Relaxed structures: BeHf on amorphous Al2O3

The learned potential PET-MAD made the oxide and the electrode by melting and quenching. DFT then relaxed the atoms toward forces of 0.1 eV/Å.

A periodic stack of oxide and electrode (Al58Be40Hf39O87), relaxed in r2SCAN:
224
Lattice="10.5 0 0 0 10.5 0 0 0 26.636" pbc="T T T"
Al 7.24 3.597 0.125
O 10.405 9.958 0.21
O 7.92 8.156 0.341
Al 10.259 3.141 0.734
O 2.277 5.655 0.71
O 7.313 5.401 0.907
Al 0.634 6.13 0.947
O 4.691 1.396 1.294
O 1.575 2.981 1.34
O 4.426 4.274 1.452
O 9.468 1.708 1.636
O 2.989 9.365 1.551
O 10.244 4.756 1.666
O 6.922 2.919 1.76
Al 5.3 10.211 1.792
O 7.077 0.022 1.888
Al 10.345 0.152 1.877
O 5.819 8.452 2.035
Al 7.657 8.793 2.012
Al 5.226 2.868 2.237
Al 3.138 5.279 2.181
O 0.665 7.446 2.205
Al 7.844 1.537 2.368
O 1.304 0.797 2.58
O 9.363 9.368 2.643
Al 7.376 5.646 2.652
Al 2.204 8.19 2.654
O 3.436 6.953 2.787
O 8.11 7.262 2.918
Al 1.739 2.654 3.083
Al 5.089 7.404 3.241
Al 2.816 0.197 3.333
Al 9.921 4.571 3.403
O 5.812 5.813 3.441
O 4.605 10.424 3.403
O 8.194 4.342 3.534
Al 9.78 7.708 3.493
O 2.481 4.37 3.564
O 0.191 3.079 3.877
O 5.59 3.155 3.932
O 7.798 1.584 4.135
O 2.941 1.812 4.086
O 1.961 9.277 4.084
O 10.065 6.06 4.206
Al 7.427 3.241 4.749
Al 5.158 4.614 4.826
O 5.187 8.283 4.774
Al 5.202 10.047 5.028
O 10.011 0.494 5.226
O 3.97 5.903 5.213
O 10.269 8.191 5.204
Al 10.369 2.239 5.383
Al 2.575 4.803 5.399
Al 0.689 9.644 5.462
O 6.644 4.511 5.783
O 3.802 0.142 5.898
Al 8.2 0.753 5.906
Al 3.248 1.894 5.948
O 6.554 0.045 5.985
O 8.818 2.863 6.002
O 3.871 3.608 5.976
Al 10.343 6.498 5.97
O 1.175 5.404 6.104
Al 4.606 7.263 6.083
O 1.438 2.278 6.157
O 8.86 6.277 6.945
O 3.39 8.094 6.945
O 1.436 9.996 7.04
Al 7.223 5.553 7.13
O 5.932 6.786 7.058
Al 3.292 9.824 7.507
Hf 1.168 1.486 8.049
Hf 6.116 0.726 8.235
Hf 4.827 3.547 8.155
Be 2.735 7.469 8.225
Hf 8.367 2.732 8.279
Be 3.586 1.375 8.723
Hf 8.867 10.382 8.917
Be 0.445 4.194 9.007
Be 2.891 5.235 9.035
Hf 5.203 6.566 9.045
Be 1.107 6.481 9.077
Hf 9.11 6.725 9.052
Hf 0.931 9.15 9.179
Be 7.12 4.827 9.356
Be 2.46 3.167 9.518
Hf 6.822 8.737 10.085
Be 9.072 4.445 10.296
Be 2.849 6.97 10.326
Be 7.612 1.363 10.409
Be 6.274 3.118 10.415
Hf 3.731 9.569 10.403
Be 2.266 1.175 10.462
Be 4.396 1.995 10.535
Hf 10.268 2.035 10.564
Be 9.492 8.53 10.935
Be 0.984 7.694 11.117
Hf 0.943 5.182 11.323
Hf 4.163 4.7 11.393
Be 2.119 3.021 11.486
Be 8.102 3.079 11.512
Be 4.962 7.424 11.465
Be 8.67 10.317 11.659
Hf 7.173 5.738 11.8
Hf 6.104 0.171 12.223
Hf 0.816 10.104 12.325
Be 7.8 8.327 12.37
Be 8.997 1.548 12.924
Be 0.755 2.393 12.862
Hf 3.407 1.601 12.954
Hf 2.638 7.123 13.041
Hf 6.102 3.021 13.101
Hf 10.064 7.184 13.235
Be 3.579 9.592 13.163
Hf 9.418 4.133 13.531
Be 5.1 5.602 13.729
Hf 2.237 4.175 14.01
Hf 5.571 8.182 13.952
Be 7.766 7.004 14.205
Hf 8.291 9.797 14.403
Be 7.102 5.002 14.526
Be 2.505 0.131 14.695
Hf 5.232 0.489 15.24
Hf 0.334 1.63 15.223
Be 3.285 8.71 15.155
Hf 0.654 9.001 15.163
Hf 7.854 2.178 15.434
Be 3.847 6.589 15.45
Be 8.979 5.896 15.505
Be 3.055 1.978 15.684
Hf 4.955 3.924 15.86
Hf 1.111 6.135 15.979
Be 9.967 4.044 16.183
Be 9.039 7.896 16.166
Be 7.839 4.495 16.491
Hf 6.531 6.702 16.548
Be 4.611 8.56 16.775
Be 2.633 7.898 17.046
Hf 9.509 10.356 17.172
Hf 2.335 10.455 17.221
Be 4.34 1.929 17.546
Be 6.489 1.888 17.647
Be 0.628 8.212 17.574
Hf 1.703 3.177 17.72
Hf 3.692 5.739 17.922
Hf 6.651 9.719 17.859
Hf 9.081 6.208 18.138
Hf 9.139 2.654 18.19
Hf 6.352 4.39 18.584
Be 4.088 8.584 18.735
O 2.241 4.64 19.022
O 0.392 2.685 19.287
Al 0.76 0.888 19.352
Al 6.905 1.759 19.891
O 4.437 5.249 19.972
O 6.857 9.459 20.029
O 9.213 7.301 20.238
O 4.035 8.77 20.301
Al 8.596 4.259 20.415
Al 2.67 5.198 20.612
O 8.493 2.428 20.722
O 6.875 4.639 20.655
O 1.704 6.75 20.743
Al 7.699 8.069 20.785
Al 5.35 9.884 20.927
O 5.658 1.23 21.066
O 0.517 0.63 21.158
Al 5.583 5.697 21.298
Al 0.004 6.723 21.32
O 9.932 5.007 21.439
O 6.238 7.303 21.413
Al 3.023 7.802 21.393
Al 9.565 1.472 21.798
O 3.813 6.255 22.105
O 2.096 4.375 22.192
Al 1.76 0.231 22.374
O 2.991 1.365 22.441
O 2.131 8.919 22.402
O 8.525 0.333 22.506
Al 4.679 1.526 22.589
O 8.106 8.138 22.59
O 4.957 9.93 22.616
Al 0.396 4.184 22.67
O 10.306 2.583 22.963
O 4.756 3.423 22.963
Al 3.564 4.753 23.146
O 6.191 5.472 23.051
O 0.29 7.061 23.125
Al 6.75 7.133 23.286
Al 8.56 9.513 23.57
Al 6.275 3.925 23.838
O 7.71 2.926 23.867
Al 1.13 8.565 23.877
O 0.945 10.378 23.941
O 5.456 1.242 24.225
O 10.136 4.741 24.193
O 5.394 7.943 24.232
Al 5.478 9.786 24.284
Al 9.671 6.43 24.512
Al 9.47 3.02 24.617
O 9.771 8.676 24.616
O 7.215 9.948 24.621
Al 7.438 1.269 24.657
O 3.553 5.452 24.756
O 7.852 6.601 24.778
O 9.203 1.183 24.998
Al 4.063 7.148 25.107
O 2.607 8.305 25.226
Al 0.343 0.658 25.434
O 6.016 4.257 25.579
O 0.604 2.543 25.745
O 3.775 2.912 25.91
Al 5.02 1.526 26.043
O 4.675 10.123 26.01
O 2.108 0.63 26.164
O 6.757 1.865 26.197
O 10.299 6.856 26.209
O 8.919 3.59 26.28
Al 4.398 4.704 26.261
Al 9.529 8.497 26.347
O 5.093 6.549 26.432
Al 6.936 6.682 26.37
Al 2.986 9.655 26.425
Al 2.23 2.354 26.477

A periodic stack of oxide and electrode (Al58Be40Hf39O87), relaxed in r2SCAN:
224
Lattice="10.5 0 0 0 10.5 0 0 0 26.8384" pbc="T T T"
Al 8.961 8.648 0.055
Al 3.074 5.998 0.233
O 6.398 3.356 0.346
Al 0.675 0.625 0.533
O 9.225 4.784 0.518
O 6.481 5.832 0.537
O 3.753 4.213 0.562
O 4.229 1.342 0.675
Al 5.982 1.686 0.662
Al 3.064 2.655 0.925
O 1.977 9.922 0.864
Al 3.799 10.087 0.852
Al 7.537 4.544 1.097
O 1.398 6.032 1.127
Al 1.339 7.963 1.129
Al 6.007 7.491 1.209
O 4.273 6.847 1.413
O 10.037 8.105 1.423
Al 10.412 5.349 1.734
O 5.197 9.38 1.72
O 0.085 1.267 2.101
O 6.37 1.309 2.338
O 8.241 9.657 2.394
O 2.619 2.575 2.639
O 7.692 3.98 2.736
O 6.973 7.523 2.703
O 2.217 8.079 2.729
Al 6.497 10.017 2.806
O 0.446 4.124 2.912
O 9.321 6.168 2.897
Al 8.782 7.934 3.019
Al 9.422 0.281 3.053
Al 3.575 6.913 3.053
Al 0.912 2.43 3.2
O 2.93 5.338 3.444
Al 6.858 2.6 3.519
Al 3.435 3.699 3.825
O 8.339 1.389 3.874
Al 8.521 5.016 4.047
O 10.448 9.631 3.966
O 5.053 2.988 4.167
Al 1.4 8.574 4.207
O 4.615 7.428 4.348
Al 1.144 5.166 4.404
Al 6.572 7.538 4.543
O 6.333 9.517 4.462
O 0.689 1.608 4.747
O 7.018 5.719 4.757
O 8.454 7.923 4.846
O 1.167 6.932 4.884
O 2.119 3.769 5.082
O 9.934 4.797 5.14
O 7.57 3.269 5.164
O 2.148 9.678 5.356
Al 8.018 1.599 5.587
Al 0.341 10.483 5.657
Al 4.975 2.306 5.919
O 6.33 1.139 5.976
O 3.346 1.668 6.075
Al 1.613 2.386 6.129
Al 6.808 4.604 6.084
Al 4.389 7.838 6.103
O 6.144 7.793 6.298
Al 6.304 9.73 6.282
O 9.176 0.608 6.371
O 0.104 8.779 6.541
O 5.331 3.881 6.68
Al 1.34 7.341 6.728
Al 8.822 8.191 6.655
Al 2.942 0.042 6.832
O 3.043 7.123 6.821
O 4.508 9.603 6.782
Al 9.876 4.619 6.927
O 1.229 0.746 7.123
O 0.41 3.201 7.209
O 8.111 4.823 7.233
O 0.356 6.015 7.358
Be 8.508 0.109 7.755
Be 5.122 3.91 8.257
Hf 0.422 9.773 8.644
Hf 4.955 9.831 9.046
Be 6.02 2.016 9.138
Hf 0.644 2.393 9.147
Hf 7.58 5.558 9.108
Be 4.937 6.099 9.168
Be 3.858 2.193 9.251
Hf 10.421 6.522 9.321
Hf 7.91 8.742 9.344
Hf 2.762 4.727 9.608
Be 9.133 0.782 9.831
Be 7.91 2.771 10.107
Hf 2.568 7.795 10.121
Be 7.103 0.705 10.268
Be 9.476 4.329 10.298
Hf 2.732 0.185 10.559
Be 10.245 8.627 10.702
Hf 5.418 4.047 10.772
Be 5.017 1.299 10.923
Be 0.338 0.331 11.023
Be 0.896 4.401 11.122
Hf 5.642 7.459 11.163
Be 6.005 10.004 11.498
Be 7.893 4.263 11.63
Hf 2.828 2.792 11.735
Be 0.702 6.474 11.791
Hf 8.529 6.934 11.848
Hf 9.744 2.413 12.095
Hf 8.672 10.049 12.211
Be 9.851 4.917 12.333
Hf 3.091 5.723 12.554
Be 6.441 5.41 12.719
Hf 3.867 8.918 12.741
Hf 6.838 1.919 12.755
Hf 1.087 8.776 12.772
Be 1.035 4.056 13.258
Be 6.417 9.016 13.29
Hf 1.294 1.148 13.659
Be 5.136 3.782 13.741
Hf 4.208 1.122 13.977
Hf 8.136 4.312 14.239
Be 2.93 3.597 14.312
Hf 0.116 6.309 14.447
Be 8.85 1.574 14.57
Hf 5.063 6.389 14.561
Be 2.664 7.527 14.644
Hf 7.735 7.362 14.773
Be 7.283 10.479 14.814
Hf 9.85 9.526 15.063
Be 2.668 5.579 15.531
Hf 5.16 9.07 15.651
Hf 0.636 3.445 15.783
Hf 2.187 9.923 15.79
Hf 6.209 2.23 15.913
Be 4.294 4.09 15.906
Be 3.135 2.31 16.207
Be 8.665 2.855 16.289
Be 10.449 1.105 16.41
Be 6.367 4.941 16.377
Be 3.489 7.475 16.588
Be 7.755 9.333 16.719
Be 8.362 0.782 16.795
Be 4.213 0.625 16.874
Be 9.127 7.76 16.867
Hf 9.091 5.322 16.996
Be 4.48 5.836 16.988
Hf 1.059 7.324 17.069
Be 6.216 0.02 17.439
Hf 6.605 7.302 17.63
Be 7.287 3.624 18.008
Be 3.937 9.198 18.04
Hf 2.384 4.569 18.09
Hf 10.096 9.695 18.167
Hf 1.885 1.393 18.343
Hf 9.715 2.675 18.432
Hf 4.783 2.337 18.609
Al 5.295 5.017 18.901
Hf 7.556 0.781 19.489
O 3.773 8.771 19.56
Al 0.748 6.617 19.82
O 6.706 7.339 19.776
O 1.203 10.397 19.837
O 0.661 2.42 19.968
O 1.677 5.042 20.047
O 9.204 9.783 20.199
O 5.877 1.757 20.275
Al 5.012 7.691 20.303
Al 10.245 0.884 20.447
O 4.627 5.962 20.451
Al 2.284 9.135 20.466
O 9.629 6.862 20.725
Al 7.82 6.592 21.027
Al 1.203 3.678 21.061
O 1.857 7.52 21.156
Al 3.998 4.477 21.253
Al 9.501 8.517 21.389
O 2.751 3.129 21.62
O 5.273 8.79 21.677
O 7.27 0.361 21.849
O 7.3 5.349 22.049
O 2.575 10.008 22.046
Al 6.012 1.939 22.052
O 7.954 8.082 22.114
O 10.268 1.023 22.234
O 0.174 4.232 22.274
O 4.998 3.471 22.451
Al 6.785 9.274 22.52
O 3.432 5.531 22.746
O 0.011 9.025 22.707
O 4.642 0.955 22.835
Al 8.579 1.187 22.82
Al 2.419 6.967 22.757
Al 4.212 9.654 22.831
Al 3.451 2.274 23.001
O 7.499 2.614 22.953
Al 1.128 0.01 23.085
Al 7.369 4.357 23.443
Al 0.045 5.09 23.701
O 0.911 6.666 23.737
O 3.396 8.19 23.679
O 1.913 1.495 23.79
O 5.88 9.41 24.008
Al 4.346 4.754 24.059
O 8.564 0.209 24.236
Al 0.138 8.23 24.289
O 8.884 4.795 24.378
O 3.405 3.292 24.534
O 6.037 4.534 24.674
O 1.358 9.519 24.713
Al 1.81 2.725 25.051
O 0.695 4.097 25.116
Al 2.854 8.711 25.272
O 9.528 7.85 25.495
O 4.095 5.767 25.581
Al 6.055 9.552 25.723
Al 8.498 0.85 25.806
Al 9.543 3.98 25.806
O 9.113 2.388 26.1
O 4.259 9.504 26.062
O 6.762 0.614 26.332
Al 5.391 4.737 26.408
O 2.315 7.606 26.486
O 1.681 2.046 26.732
O 7.066 8.472 26.788
O 9.634 10.361 26.795

A periodic stack of oxide and electrode (Al58Be40Hf39O87), relaxed in r2SCAN:
224
Lattice="10.5 0 0 0 10.5 0 0 0 27.0828" pbc="T T T"
O 5.181 1.752 0.049
O 7.309 3.459 0.088
O 0.236 6.856 0.201
Al 5.617 3.47 0.359
Al 6.289 7.902 0.644
O 0.861 1.123 0.694
O 6.367 9.648 0.657
Al 2.87 4.854 0.77
O 8.107 7.58 0.842
Al 1.044 2.901 0.886
O 4.416 7.895 1.073
Al 6.166 0.728 1.228
O 1.198 9.002 1.282
Al 8.296 3.126 1.456
O 2.689 3.198 1.56
O 10.054 3.398 1.757
O 7.831 1.358 1.852
Al 0.872 7.265 1.934
O 2.175 5.988 1.954
Al 1.307 0.086 2.097
O 5.269 3.689 2.131
O 6.334 6.756 2.379
O 7.953 4.487 2.555
O 9.844 6.466 2.647
O 5.172 1.067 2.676
Al 3.879 2.46 2.671
Al 8.203 7.256 2.662
O 2.75 0.67 2.835
Al 4.659 7.45 2.772
Al 6.273 4.935 2.911
Al 8.624 0.196 2.957
O 10.397 0.168 3.134
Al 9.874 4.704 3.172
O 8.147 9.008 3.152
O 4.097 6.075 3.696
Al 4.152 10.491 3.652
O 1.087 4.494 3.834
Al 2.282 5.843 3.814
O 1.504 7.528 3.765
O 4.611 8.792 3.965
O 3.478 3.054 4.308
O 6.204 4.984 4.639
O 7.999 7.012 4.624
O 8.523 0.54 4.705
O 9.122 4.461 4.818
Al 10.436 0.45 4.934
Al 8.138 8.766 4.975
O 0.433 2.157 5.056
O 4.131 0.647 5.249
Al 1.836 3.41 5.197
Al 0.978 8.329 5.218
Al 7.743 5.425 5.396
O 1.504 10.058 5.404
Al 4.598 5.451 5.47
O 2.739 5.38 5.591
O 9.822 9.016 5.57
Al 4.389 2.391 5.766
Al 5.112 8.652 5.813
O 6.699 9.476 5.76
Al 9.866 3.323 5.945
O 6.164 2.096 6.042
Al 7.456 0.876 6.16
Al 2.816 0.237 6.448
O 5.189 6.939 6.356
O 2.681 2.149 6.614
O 8.729 2.206 6.588
O 4.771 4.017 6.563
O 0.775 4.169 6.575
O 1.006 7.273 6.621
O 3.803 9.247 6.84
O 7.57 4.75 7.024
Al 1.703 5.63 7.135
Al 6.319 3.432 7.335
Hf 10.269 8.568 7.846
Be 8.8 1.585 7.963
Hf 5.481 6.813 8.549
Hf 2.122 2.205 8.729
Hf 7.207 9.97 8.815
Be 8.161 7.517 8.943
Hf 3.942 9.517 8.906
Hf 7.931 5.013 9.129
Be 3.125 4.725 9.26
Be 10.038 2.651 9.483
Be 9.502 0.482 9.589
Hf 4.943 1.8 9.655
Hf 2.3 7.155 9.723
Be 5.464 4.457 9.826
Be 10.22 6.715 9.819
Be 0.753 4.379 9.876
Hf 1.214 10.052 10.097
Hf 7.656 2.21 10.207
Be 9.245 8.693 10.188
Be 6.956 8.177 10.596
Be 4.815 7.834 10.834
Be 4.157 5.823 10.869
Be 5.577 9.845 10.967
Be 3.134 0.909 11.101
Be 6.151 6.312 11.224
Be 9.293 3.979 11.252
Hf 3.393 3.433 11.633
Be 0.358 8.04 11.638
Hf 0.474 2.074 11.822
Hf 8.656 6.523 11.909
Hf 8.416 10.228 12.046
Hf 1.171 5.469 12.147
Hf 3.013 8.86 12.186
Hf 6.517 4.098 12.278
Hf 5.626 1.248 12.689
Be 8.358 2.277 12.745
Be 0.541 9.861 12.837
Hf 6.061 8.461 13.205
Be 9.382 4.05 13.499
Hf 4.004 6.001 13.455
Hf 2.627 1.041 13.732
Be 1.282 7.588 13.691
Be 10.167 5.997 14.15
Be 4.548 3.174 14.162
Hf 9.236 8.417 14.308
Hf 9.969 1.062 14.513
Hf 7.355 5.928 14.517
Be 7.451 0.097 14.55
Hf 1.58 3.715 14.757
Be 1.173 9.369 14.989
Hf 7.339 2.884 15.218
Hf 3.678 8.704 15.208
Be 5.343 4.476 15.707
Be 5.14 6.577 15.748
Hf 5.191 0.799 15.861
Be 3.418 5.285 16.001
Hf 1.299 6.796 16.191
Be 3.766 3.111 16.301
Hf 6.643 8.583 16.347
Hf 9.684 4.802 16.37
Be 8.774 7.158 16.6
Hf 1.715 1.008 16.653
Be 10.065 2.381 16.767
Hf 8.12 0.671 17.202
Be 2.176 8.918 17.347
Hf 10.197 9.127 17.259
Hf 6.944 5.601 17.5
Be 8.269 3.212 17.652
Be 3.835 10.158 17.671
Be 4.447 4.744 17.795
Be 3.558 1.883 17.986
Hf 1.917 4.143 18.005
Hf 4.287 7.379 18.006
Hf 5.973 2.631 18.262
Be 9.701 6.543 18.359
Be 6.001 10.183 18.474
Be 9.867 2.34 18.753
Be 1.155 7.365 18.803
Hf 7.85 8.367 19.052
Al 8.136 3.635 19.918
O 4.394 7.328 20.122
O 2.098 4.526 20.167
Al 3.014 6.103 20.245
O 6.235 9.533 20.208
O 9.634 2.615 20.255
O 1.674 7.378 20.301
O 6.623 2.559 20.38
Al 6.987 0.696 20.64
Al 9.336 6.368 20.732
O 1.553 1.767 21.015
Al 4.859 8.747 21.047
O 3.353 9.751 21.012
O 8.578 8.001 21.116
Al 1.769 8.913 21.125
O 0.371 9.98 21.14
O 8.234 4.965 21.169
Al 10.326 1.328 21.299
O 3.905 2.377 21.344
Al 2.359 3.302 21.361
O 8.59 0.452 21.455
Al 2.995 0.864 21.61
Al 9.336 9.393 21.841
Al 5.554 2.8 21.891
O 5.569 4.636 21.978
O 5.913 0.823 22.143
O 3.124 6.02 22.108
O 10.368 6.229 22.285
Al 7.303 4.676 22.676
O 5.062 8.074 22.713
O 7.297 2.867 22.802
Al 4.859 6.065 22.829
Al 1.582 6.571 22.827
O 1.687 8.32 22.826
O 10.35 1.993 23.05
O 2.291 0.413 23.196
O 2.229 3.377 23.177
O 6.708 6.116 23.565
O 9.778 9.405 23.57
Al 8.792 2.515 23.653
Al 6.231 1.328 23.822
O 5.1 2.701 23.805
O 8.883 4.316 23.912
Al 9.808 5.774 23.937
Al 1.514 1.821 24.029
Al 1.153 9.597 24.008
Al 3.664 3.557 24.264
Al 5.332 8.996 24.262
O 4.194 5.299 24.381
O 1.003 5.919 24.45
O 7.946 1.077 24.5
O 7.135 8.806 24.631
O 5.125 0.194 24.738
Al 8.628 9.929 24.838
Al 7.252 7.027 24.924
O 0.717 0.613 25.094
O 8.981 6.828 25.179
O 2.944 2.259 25.304
O 4.336 8.03 25.328
O 1.552 8.731 25.569
Al 4.496 6.213 25.892
Al 4.01 0.968 25.978
Al 1.237 5.97 26.175
O 6.21 6.706 26.314
O 9.531 9.476 26.324
O 2.84 6.531 26.601
Al 3.129 8.461 26.608
Al 0.928 10.157 26.588
Al 9.367 7.759 26.738
O 3.069 10.248 26.788
O 1.389 4.323 26.856
O 4.43 4.67 26.935

A periodic stack of oxide and electrode (Al58Be40Hf39O87), relaxed in r2SCAN:
224
Lattice="10.5 0 0 0 10.5 0 0 0 26.8676" pbc="T T T"
Al 1.225 8.52 0.144
O 1.525 1.595 0.179
O 7.697 10.049 0.3
O 4.271 3.064 0.415
Al 3.393 1.533 0.461
Al 1.809 5.798 0.702
O 5.33 7.811 0.66
O 4.78 0.274 0.78
Al 4.121 9.128 0.839
Al 8.961 5.624 0.902
O 0.159 5.354 1.146
Al 9.443 9.974 1.057
Al 5.802 3.535 1.152
O 8.402 3.904 1.162
Al 6.473 0.407 1.251
O 9.562 1.183 1.362
O 7.817 6.752 1.38
O 2.043 7.41 1.437
O 6.761 2.109 1.599
O 0.844 9.755 1.55
Al 0.92 1.268 1.886
Al 6.212 6.756 1.902
O 5.382 5.112 2.014
O 2.741 1.644 2.273
Al 8.681 2.441 2.277
O 2.255 4.926 2.37
O 9.158 9.001 2.502
O 3.69 9.192 2.576
O 0.058 2.874 2.848
Al 0.498 4.607 2.775
O 6.488 10.041 2.84
Al 2.656 7.818 3.044
Al 3.875 5.113 3.072
Al 0.216 9.389 3.299
O 6.497 7.535 3.508
Al 7.714 8.87 3.477
O 0.563 0.566 3.591
O 3.892 6.755 3.71
Al 4.861 9.981 3.653
Al 3.345 2.233 3.83
O 9.784 5.284 3.767
O 8.125 1.89 3.898
O 4.822 1.206 4.026
O 1.246 8.135 4.076
O 4.18 3.794 4.153
Al 6.521 1.648 4.637
Al 0.294 2.041 4.594
O 1.975 2.633 4.852
Al 5.385 7.362 4.93
O 8.668 9.295 4.907
O 4.753 9.014 5.107
Al 9.695 5.163 5.513
O 5.41 5.788 5.645
O 6.195 2.989 5.69
O 1.304 5.529 5.697
O 6.733 0.341 5.818
O 10.328 3.416 5.819
Al 1.001 7.273 5.755
Al 4.851 4.13 5.897
O 9.764 6.971 5.943
Al 8.575 0.326 6.048
O 10.485 0.829 5.996
Al 1.686 3.854 6.28
O 6.894 7.647 6.283
O 8.091 4.894 6.402
Al 8.599 8.165 6.398
O 3.15 0.55 6.553
O 1.449 8.668 6.747
O 3.384 3.962 6.909
Al 1.428 10.48 6.866
O 8.512 1.897 7.028
Al 7.373 3.331 7.026
Al 6.72 5.943 7.039
Hf 4.939 10.188 6.977
O 8.923 9.626 7.302
Al 10.329 2.213 7.479
O 5.768 4.503 7.635
Be 6.559 7.976 8.027
Hf 2.72 1.918 8.449
Hf 3.856 5.522 8.6
Be 4.543 8.123 8.602
Be 7.969 1.894 8.733
Hf 2.082 8.405 8.811
Be 0.779 0.179 9.213
Be 0.653 3.547 9.28
Be 1.289 5.69 9.296
Hf 8.607 9.712 9.277
Be 6 0.889 9.365
Be 9.603 5.32 9.373
Be 8.04 7.048 9.359
Be 4.144 10.162 9.469
Hf 6.229 3.694 9.582
Be 6.085 9.195 9.628
Be 5.972 6.755 9.823
Be 9.971 1.616 9.885
Be 9.009 3.415 9.938
Be 2.475 4.066 10.382
Be 2.422 10.469 10.649
Hf 10.254 7.415 10.702
Be 1.524 2.016 10.854
Hf 4.238 1.953 11.099
Be 0.261 4.789 11.057
Be 2.206 6.26 11.22
Hf 4.033 8.303 11.213
Hf 7.721 1.484 11.3
Be 5.719 10.308 11.355
Hf 7.893 5.249 11.481
Hf 4.787 5.168 11.618
Hf 10.431 10.23 11.684
Hf 7.538 8.29 11.937
Be 6.079 3.231 12.249
Hf 10.177 2.717 12.729
Hf 2.217 4.28 13.059
Hf 2.566 0.875 13.238
Be 3.453 6.692 13.193
Be 5.638 7.043 13.191
Be 5.896 1.351 13.303
Hf 1.65 8.35 13.337
Hf 9.961 5.878 13.429
Be 4.489 2.974 13.698
Hf 5.089 9.447 13.798
Hf 8.522 0.455 13.908
Be 7.363 6.052 13.993
Hf 7.567 3.418 14.194
Be 0.437 10.429 14.27
Hf 4.678 5.358 14.914
Be 0.366 4.042 15.004
Be 4.551 1.121 15.055
Be 0.66 1.75 15.08
Be 3.68 7.851 15.115
Hf 9.624 8.357 15.121
Hf 1.678 6.224 15.696
Hf 2.717 2.967 15.773
Be 5.38 2.963 15.795
Hf 6.599 7.71 15.829
Hf 2.377 10.235 15.97
Hf 6.993 0.456 16.171
Be 10.045 0.169 16.415
Be 6.775 4.839 16.379
Be 4.817 9.679 16.372
Hf 9.264 2.747 16.536
Hf 9.175 5.839 16.662
Be 4.417 1.337 17.241
Be 0.897 4.089 17.205
Be 8.441 8.819 17.362
Hf 3.975 7.511 17.592
Hf 4.185 4.49 17.832
Hf 6.672 2.742 17.941
Hf 0.577 8.716 17.923
Be 3.419 10.084 18.302
Hf 1.35 1.491 18.408
Hf 6.754 6.368 18.553
Hf 5.969 9.577 18.642
Hf 8.865 0.63 18.822
O 8.855 5.774 18.829
Al 9.72 4 19.14
Be 8.045 8.497 19.514
O 0.454 7.87 19.774
O 10.296 2.349 19.895
O 3.836 4.252 19.925
Al 9.797 6.556 20.09
Al 4.514 5.94 20.22
O 2.408 1.456 20.282
O 0.371 5.172 20.335
O 8.502 7.523 20.833
O 8.275 0.976 20.911
Al 3.183 2.928 20.864
O 8.472 4.006 20.901
O 6.22 5.848 20.917
Al 3.571 0.221 21.116
Al 9.162 2.425 21.239
Al 0.867 8.57 21.323
Al 8.443 9.76 21.317
Al 1.712 5.576 21.439
O 3.274 6.485 21.393
O 2.474 9.192 21.402
Al 6.898 7.462 21.837
O 4.284 2.016 21.884
Al 7.238 4.749 21.947
O 2.178 3.9 21.997
O 10.133 9.585 22.095
O 0.87 6.995 22.247
Al 3.554 8.064 22.337
O 5.299 7.994 22.455
O 7.36 9.183 22.579
O 9.396 2.241 22.971
O 6.64 3.497 22.961
O 7.597 6.182 23.004
O 4.063 10.169 22.96
Al 5.312 2.43 23.25
Al 5.775 9.673 23.313
Al 2.5 3.83 23.728
O 6.369 1.015 23.758
O 9.997 5.163 23.927
Al 10.229 9.539 23.863
Al 8.079 1.471 24.009
O 2.172 5.524 23.976
Al 0.669 6.559 24.031
O 2.938 8.027 24.04
Al 10.016 3.425 24.15
O 9.832 7.79 24.227
O 4.141 3.477 24.321
O 1.19 2.838 24.481
Al 8.554 6.461 24.466
O 1.175 10.287 24.521
O 8.809 10.401 24.556
Al 3.399 9.735 24.733
O 5.213 9.175 25.016
O 8.679 2.729 25.219
O 4.807 6.225 25.246
Al 3.016 6.58 25.156
Al 1.621 1.288 25.32
O 7.451 7.716 25.329
O 3.349 0.96 25.448
Al 5.736 7.636 25.712
Al 8.353 9.149 25.769
Al 4.512 4.384 25.873
O 1.317 6.981 25.905
O 8.637 5.459 25.992
Al 7.944 3.881 26.276
O 6.241 4.106 26.368
O 3.013 5.202 26.465
O 2.873 9.089 26.48
O 9.944 8.934 26.573
